Relaxed structures: BeSc2P2S

In BeSc2P2S, every Sc atom was replaced by Al, In or Lu. Each began in the structure of BeSc2P2S, and the atoms and the lattice relaxed within its symmetry.

BeAl2P2S (P-6m2), unstable to distortion according to a learned potential, relaxed in PBE (VASP):
{"group": "P-6m2", "cell": {"a": 3.743, "c": 9.335}, "sites": [["Al", "2h", "1/3", "2/3", 0.1775], ["Be", "1f", "2/3", "1/3", 0.5], ["P", "2i", "2/3", "1/3", 0.2854], ["S", "1a", 0, 0, 0]]}

BeIn2P2S (P-6m2), unstable to distortion according to a learned potential, relaxed in r2SCAN (VASP):
{"group": "P-6m2", "cell": {"a": 4.029, "c": 9.711}, "sites": [["Be", "1f", "2/3", "1/3", 0.5], ["In", "2h", "1/3", "2/3", 0.1842], ["P", "2i", "2/3", "1/3", 0.2949], ["S", "1a", 0, 0, 0]]}

BeIn2P2S (P-6m2), unstable to distortion according to a learned potential, relaxed in PBE (VASP):
{"group": "P-6m2", "cell": {"a": 4.072, "c": 9.735}, "sites": [["Be", "1f", "2/3", "1/3", 0.5], ["In", "2h", "1/3", "2/3", 0.1843], ["P", "2i", "2/3", "1/3", 0.2942], ["S", "1a", 0, 0, 0]]}

BeLu2P2S (P-6m2), unstable to distortion according to a learned potential, relaxed in PBE (VASP):
{"group": "P-6m2", "cell": {"a": 4.044, "c": 10.109}, "sites": [["Be", "1f", "2/3", "1/3", 0.5], ["Lu", "2h", "1/3", "2/3", 0.1792], ["P", "2i", "2/3", "1/3", 0.3041], ["S", "1a", 0, 0, 0]]}

BeAl2P2S (P-6m2), held on the lattice of BeSc2P2S, relaxed in r2SCAN (VASP):
{"group": "P-6m2", "cell": {"a": 3.862, "c": 9.912}, "sites": [["Al", "2h", "1/3", "2/3", 0.1839], ["Be", "1f", "2/3", "1/3", 0.5], ["P", "2i", "2/3", "1/3", 0.2887], ["S", "1a", 0, 0, 0]]}

BeAl2P2S (P-6m2), held on the lattice of BeSc2P2S, relaxed in PBE (VASP):
{"group": "P-6m2", "cell": {"a": 3.863, "c": 9.94}, "sites": [["Al", "2h", "1/3", "2/3", 0.1829], ["Be", "1f", "2/3", "1/3", 0.5], ["P", "2i", "2/3", "1/3", 0.2888], ["S", "1a", 0, 0, 0]]}
